Relaxed structures from a DFT study of Al(CH3)2ClI adsorbed on Al-terminated Al3Ti(110)

They can include metastable forms and reference structures, such as a clean host or a free molecule. Learned potentials proposed many of the starting structures, and made any amorphous part.

A slab (Al67C2ClH6ITi18), relaxed in rev-vdW-DF2 with the first 48 atoms held:
95
Lattice="10.842 0 0 -2.7105 12.9145 0 0 0 27.5" pbc="T T F"
Al 1.355 2.152 6
Al 4.066 2.152 6
Al 6.776 2.152 6
Al 9.487 2.152 6
Al -1.355 6.457 6
Al 1.355 6.457 6
Al 4.066 6.457 6
Al 6.776 6.457 6
Al -1.355 10.762 6
Al 1.355 10.762 6
Al 4.066 10.762 6
Al 6.776 10.762 6
Al 0 0 7.355
Ti 2.711 0 7.355
Al 5.421 0 7.355
Ti 8.132 0 7.355
Ti 0 4.305 7.355
Al 2.71 4.305 7.355
Ti 5.421 4.305 7.355
Al 8.132 4.305 7.355
Al 0 8.61 7.355
Ti 2.711 8.61 7.355
Al 5.421 8.61 7.355
Ti 8.131 8.61 7.355
Al 1.355 2.152 8.71
Al 4.066 2.152 8.71
Al 6.776 2.152 8.71
Al 9.487 2.152 8.71
Al -1.355 6.457 8.71
Al 1.355 6.457 8.71
Al 4.066 6.457 8.71
Al 6.776 6.457 8.71
Al -1.355 10.762 8.71
Al 1.355 10.762 8.71
Al 4.066 10.762 8.71
Al 6.776 10.762 8.71
Ti 0 0 10.066
Al 2.711 0 10.066
Ti 5.421 0 10.066
Al 8.132 0 10.066
Al 0 4.305 10.066
Ti 2.71 4.305 10.066
Al 5.421 4.305 10.066
Ti 8.132 4.305 10.066
Ti 0 8.61 10.066
Al 2.711 8.61 10.066
Ti 5.421 8.61 10.066
Al 8.131 8.61 10.066
Al 1.354 2.153 11.409
Al 4.067 2.152 11.41
Al 6.775 2.154 11.409
Al 9.488 2.153 11.409
Al 4.061 6.449 11.408
Al -1.352 6.458 11.376
Al 1.352 6.457 11.373
Al 6.781 6.451 11.416
Al -1.359 10.765 11.412
Al 1.359 10.766 11.41
Al 4.066 10.761 11.408
Al 6.777 10.76 11.409
Ti 2.711 0.008 12.788
Ti 8.132 0.002 12.785
Ti 0 4.31 12.767
Ti 5.421 4.306 12.756
Ti 2.707 8.602 12.765
Ti 8.135 8.601 12.771
Al 0.001 0.002 12.969
Al 5.421 0.008 12.973
Al 2.714 4.321 12.953
Al 8.127 4.327 12.964
Al 0.001 8.641 12.95
Al 5.422 8.566 13.036
Al -1.333 6.477 14.004
Al 1.338 6.474 14.007
Al 1.355 2.161 14.065
Al 4.071 2.174 14.065
Al 6.772 2.171 14.063
Al 9.487 2.158 14.064
Al -1.36 10.759 14.07
Al 1.361 10.761 14.068
Al 4.062 10.759 14.058
Al 6.779 10.756 14.059
Al 4.051 6.422 14.158
Al 6.789 6.429 14.188
H 5.379 9.121 16.281
Cl 7.2 6.087 16.573
I 3.45 5.981 16.915
C 5.611 9.044 17.356
H 6.579 9.544 17.526
Al 5.672 7.167 17.913
H 4.839 9.608 17.904
C 5.933 6.489 19.727
H 5.942 5.39 19.76
H 6.889 6.845 20.142
H 5.133 6.837 20.399

A slab (Al67C2ClH6ITi18), relaxed in rev-vdW-DF2 with the first 48 atoms held:
95
Lattice="10.842 0 0 -2.7105 12.9145 0 0 0 27.5" pbc="T T F"
Al 1.355 2.152 6
Al 4.066 2.152 6
Al 6.776 2.152 6
Al 9.487 2.152 6
Al -1.355 6.457 6
Al 1.355 6.457 6
Al 4.066 6.457 6
Al 6.776 6.457 6
Al -1.355 10.762 6
Al 1.355 10.762 6
Al 4.066 10.762 6
Al 6.776 10.762 6
Al 0 0 7.355
Ti 2.711 0 7.355
Al 5.421 0 7.355
Ti 8.132 0 7.355
Ti 0 4.305 7.355
Al 2.71 4.305 7.355
Ti 5.421 4.305 7.355
Al 8.132 4.305 7.355
Al 0 8.61 7.355
Ti 2.711 8.61 7.355
Al 5.421 8.61 7.355
Ti 8.131 8.61 7.355
Al 1.355 2.152 8.71
Al 4.066 2.152 8.71
Al 6.776 2.152 8.71
Al 9.487 2.152 8.71
Al -1.355 6.457 8.71
Al 1.355 6.457 8.71
Al 4.066 6.457 8.71
Al 6.776 6.457 8.71
Al -1.355 10.762 8.71
Al 1.355 10.762 8.71
Al 4.066 10.762 8.71
Al 6.776 10.762 8.71
Ti 0 0 10.066
Al 2.711 0 10.066
Ti 5.421 0 10.066
Al 8.132 0 10.066
Al 0 4.305 10.066
Ti 2.71 4.305 10.066
Al 5.421 4.305 10.066
Ti 8.132 4.305 10.066
Ti 0 8.61 10.066
Al 2.711 8.61 10.066
Ti 5.421 8.61 10.066
Al 8.131 8.61 10.066
Al 4.064 2.148 11.42
Al 1.351 2.152 11.388
Al 6.777 2.151 11.383
Al 9.482 2.155 11.409
Al -1.35 6.461 11.411
Al 1.358 6.459 11.414
Al 4.068 6.456 11.414
Al 6.78 6.454 11.411
Al -1.36 10.763 11.385
Al 1.354 10.766 11.425
Al 4.067 10.762 11.384
Al 6.772 10.76 11.407
Ti 8.127 0.001 12.768
Ti 0.001 4.308 12.778
Ti 5.426 4.289 12.78
Ti 2.716 8.626 12.782
Ti 8.133 8.61 12.779
Ti -0.02 12.912 12.751
Al 10.83 0.001 12.948
Al 2.719 4.284 13.002
Al 8.136 4.315 12.961
Al 0.01 8.638 13.002
Al 5.426 8.597 12.962
Al 2.691 12.913 12.976
Al 1.338 2.139 14.025
Al 6.791 2.159 14.024
Al -1.374 10.78 14.019
Al 4.082 10.752 14.021
Al 9.486 2.148 14.064
Al -1.352 6.458 14.064
Al 1.363 6.469 14.068
Al 4.067 6.454 14.069
Al 6.773 6.451 14.068
Al 6.774 10.767 14.061
Al 4.048 2.114 14.183
Al 1.339 10.805 14.201
H -1.572 12.872 16.236
Cl 1.543 10.881 16.62
I 4.35 1.929 16.974
C -1.43 12.599 17.294
H -1.917 11.622 17.456
Al 0.456 12.536 17.82
H 0.739 0.427 17.903
C 1.126 12.312 19.643
H 2.225 12.301 19.684
H 0.767 11.362 20.073
H 3.485 0.21 20.298

A slab (Al67C2ClH6ITi18), relaxed in rev-vdW-DF2 with the first 48 atoms held:
95
Lattice="10.842 0 0 -2.7105 12.9145 0 0 0 27.5" pbc="T T F"
Al 1.355 2.152 6
Al 4.066 2.152 6
Al 6.776 2.152 6
Al 9.487 2.152 6
Al -1.355 6.457 6
Al 1.355 6.457 6
Al 4.066 6.457 6
Al 6.776 6.457 6
Al -1.355 10.762 6
Al 1.355 10.762 6
Al 4.066 10.762 6
Al 6.776 10.762 6
Al 0 0 7.355
Ti 2.711 0 7.355
Al 5.421 0 7.355
Ti 8.132 0 7.355
Ti 0 4.305 7.355
Al 2.71 4.305 7.355
Ti 5.421 4.305 7.355
Al 8.132 4.305 7.355
Al 0 8.61 7.355
Ti 2.711 8.61 7.355
Al 5.421 8.61 7.355
Ti 8.131 8.61 7.355
Al 1.355 2.152 8.71
Al 4.066 2.152 8.71
Al 6.776 2.152 8.71
Al 9.487 2.152 8.71
Al -1.355 6.457 8.71
Al 1.355 6.457 8.71
Al 4.066 6.457 8.71
Al 6.776 6.457 8.71
Al -1.355 10.762 8.71
Al 1.355 10.762 8.71
Al 4.066 10.762 8.71
Al 6.776 10.762 8.71
Ti 0 0 10.066
Al 2.711 0 10.066
Ti 5.421 0 10.066
Al 8.132 0 10.066
Al 0 4.305 10.066
Ti 2.71 4.305 10.066
Al 5.421 4.305 10.066
Ti 8.132 4.305 10.066
Ti 0 8.61 10.066
Al 2.711 8.61 10.066
Ti 5.421 8.61 10.066
Al 8.131 8.61 10.066
Al 1.356 2.149 11.421
Al 4.071 2.152 11.383
Al 6.78 2.155 11.408
Al 9.485 2.155 11.387
Al 1.352 6.457 11.413
Al 4.061 6.454 11.41
Al 6.772 6.459 11.411
Al 9.485 6.46 11.412
Al -1.355 10.763 11.427
Al 1.36 10.762 11.383
Al 4.07 10.76 11.405
Al 6.775 10.759 11.385
Ti 8.136 0 12.763
Ti -0.006 4.298 12.776
Ti 5.42 4.304 12.78
Ti 2.709 8.608 12.778
Ti 8.125 8.621 12.78
Ti 0.02 12.913 12.751
Al 5.436 0.001 12.948
Al 2.701 4.274 13
Al 8.127 4.318 12.962
Al -0.01 8.642 13.007
Al 5.416 8.597 12.958
Al -2.692 12.912 12.992
Al 4.085 2.132 14.023
Al 9.477 2.168 14.025
Al 6.765 10.745 14.017
Al 1.375 10.784 14.019
Al 6.783 2.15 14.061
Al 1.348 6.448 14.065
Al -1.356 6.463 14.067
Al 4.061 6.456 14.065
Al 6.778 6.462 14.068
Al 4.072 10.764 14.057
Al 1.358 2.12 14.185
Al -1.352 10.8 14.203
H 6.513 12.814 16.31
Cl -1.192 10.878 16.636
I 1.528 1.987 16.996
C 6.694 12.566 17.368
H 6.221 11.589 17.565
Al -2.252 12.533 17.851
H 8.87 0.403 17.973
C -1.53 12.336 19.657
H -0.43 12.348 19.668
H -1.857 11.382 20.102
H 0.831 0.231 20.316

A slab (Al67C2ClH6ITi18), relaxed in rev-vdW-DF2 with the first 48 atoms held:
95
Lattice="10.842 0 0 -2.7105 12.9145 0 0 0 27.5" pbc="T T F"
Al 1.355 2.152 6
Al 4.066 2.152 6
Al 6.776 2.152 6
Al 9.487 2.152 6
Al -1.355 6.457 6
Al 1.355 6.457 6
Al 4.066 6.457 6
Al 6.776 6.457 6
Al -1.355 10.762 6
Al 1.355 10.762 6
Al 4.066 10.762 6
Al 6.776 10.762 6
Al 0 0 7.355
Ti 2.711 0 7.355
Al 5.421 0 7.355
Ti 8.132 0 7.355
Ti 0 4.305 7.355
Al 2.71 4.305 7.355
Ti 5.421 4.305 7.355
Al 8.132 4.305 7.355
Al 0 8.61 7.355
Ti 2.711 8.61 7.355
Al 5.421 8.61 7.355
Ti 8.131 8.61 7.355
Al 1.355 2.152 8.71
Al 4.066 2.152 8.71
Al 6.776 2.152 8.71
Al 9.487 2.152 8.71
Al -1.355 6.457 8.71
Al 1.355 6.457 8.71
Al 4.066 6.457 8.71
Al 6.776 6.457 8.71
Al -1.355 10.762 8.71
Al 1.355 10.762 8.71
Al 4.066 10.762 8.71
Al 6.776 10.762 8.71
Ti 0 0 10.066
Al 2.711 0 10.066
Ti 5.421 0 10.066
Al 8.132 0 10.066
Al 0 4.305 10.066
Ti 2.71 4.305 10.066
Al 5.421 4.305 10.066
Ti 8.132 4.305 10.066
Ti 0 8.61 10.066
Al 2.711 8.61 10.066
Ti 5.421 8.61 10.066
Al 8.131 8.61 10.066
Al 1.363 2.162 11.417
Al 4.058 2.161 11.417
Al 6.774 2.152 11.412
Al 9.489 2.154 11.41
Al 1.356 6.457 11.393
Al 4.067 6.455 11.4
Al 6.776 6.458 11.407
Al 9.485 6.46 11.399
Al -1.347 10.752 11.421
Al 1.347 10.751 11.42
Al 4.062 10.761 11.413
Al 6.78 10.763 11.415
Ti 2.71 0.001 12.842
Ti 8.131 -0.001 12.784
Ti -0.01 4.325 12.764
Ti 5.432 4.311 12.761
Ti 2.721 8.593 12.762
Ti 8.119 8.605 12.762
Al 2.711 4.286 12.891
Al 0 8.613 12.866
Al 5.425 0.005 13.007
Al 10.838 0.002 13.006
Al 8.132 4.315 12.965
Al 5.419 8.602 12.967
Al 1.333 2.19 14.137
Al 4.088 2.189 14.139
Al 6.789 2.166 14.064
Al 9.477 2.168 14.062
Al 4.063 6.439 14.052
Al -1.355 6.477 14.054
Al 1.358 6.458 14.05
Al 6.775 6.457 14.06
Al -1.378 10.728 14.139
Al 1.376 10.726 14.136
Al 4.072 10.748 14.069
Al 6.767 10.75 14.071
Al -0.003 12.903 15.782
Cl 0.005 9.972 16.041
H 0.227 0.596 16.494
H 5.167 0.634 16.528
I 2.703 3.094 16.523
H 2.161 11.826 16.837
C -1.698 12.821 16.843
C 1.691 12.823 16.846
H -2.139 11.811 16.874
H 4.143 0.139 17.893
H 1.26 0.187 17.882

A slab (Al67C2ClH6ITi18), relaxed in rev-vdW-DF2 with the first 48 atoms held:
95
Lattice="10.842 0 0 -2.7105 12.9145 0 0 0 27.5" pbc="T T F"
Al 1.355 2.152 6
Al 4.066 2.152 6
Al 6.776 2.152 6
Al 9.487 2.152 6
Al -1.355 6.457 6
Al 1.355 6.457 6
Al 4.066 6.457 6
Al 6.776 6.457 6
Al -1.355 10.762 6
Al 1.355 10.762 6
Al 4.066 10.762 6
Al 6.776 10.762 6
Al 0 0 7.355
Ti 2.711 0 7.355
Al 5.421 0 7.355
Ti 8.132 0 7.355
Ti 0 4.305 7.355
Al 2.71 4.305 7.355
Ti 5.421 4.305 7.355
Al 8.132 4.305 7.355
Al 0 8.61 7.355
Ti 2.711 8.61 7.355
Al 5.421 8.61 7.355
Ti 8.131 8.61 7.355
Al 1.355 2.152 8.71
Al 4.066 2.152 8.71
Al 6.776 2.152 8.71
Al 9.487 2.152 8.71
Al -1.355 6.457 8.71
Al 1.355 6.457 8.71
Al 4.066 6.457 8.71
Al 6.776 6.457 8.71
Al -1.355 10.762 8.71
Al 1.355 10.762 8.71
Al 4.066 10.762 8.71
Al 6.776 10.762 8.71
Ti 0 0 10.066
Al 2.711 0 10.066
Ti 5.421 0 10.066
Al 8.132 0 10.066
Al 0 4.305 10.066
Ti 2.71 4.305 10.066
Al 5.421 4.305 10.066
Ti 8.132 4.305 10.066
Ti 0 8.61 10.066
Al 2.711 8.61 10.066
Ti 5.421 8.61 10.066
Al 8.131 8.61 10.066
Al 1.361 2.156 11.41
Al 4.069 2.154 11.414
Al 6.778 2.151 11.413
Al 9.49 2.15 11.41
Al 1.35 6.458 11.384
Al 4.065 6.459 11.426
Al 6.778 6.454 11.385
Al 9.483 6.455 11.406
Al -1.359 10.764 11.408
Al 1.35 10.763 11.383
Al 4.065 10.76 11.421
Al 6.778 10.764 11.386
Ti 2.712 0.003 12.779
Ti 0.002 4.306 12.779
Ti 5.427 4.314 12.78
Ti 2.69 8.608 12.751
Ti 8.127 8.61 12.763
Ti 5.428 12.905 12.777
Al -0.015 8.61 12.948
Al 0.005 0.011 12.959
Al 2.721 4.34 13.005
Al 8.136 4.29 12.961
Al 5.402 8.609 12.993
Al 2.72 12.887 13.003
Al 6.787 6.44 14.018
Al 1.335 6.48 14.02
Al 1.336 10.744 14.021
Al 6.786 10.776 14.023
Al 6.778 2.147 14.067
Al 9.485 2.146 14.068
Al 1.36 2.154 14.064
Al 4.073 2.163 14.066
Al 9.48 6.459 14.057
Al -1.361 10.761 14.061
Al 4.063 6.496 14.203
Al 4.061 10.73 14.186
H 7.046 8.505 16.314
Cl 3.902 6.576 16.635
I 3.904 10.602 16.997
C 6.861 8.254 17.371
H 7.328 7.273 17.564
Al 4.965 8.229 17.852
H 7.398 9 17.98
C 4.24 8.037 19.656
H 3.14 8.059 19.668
H 4.558 7.081 20.101
H 4.598 8.844 20.315
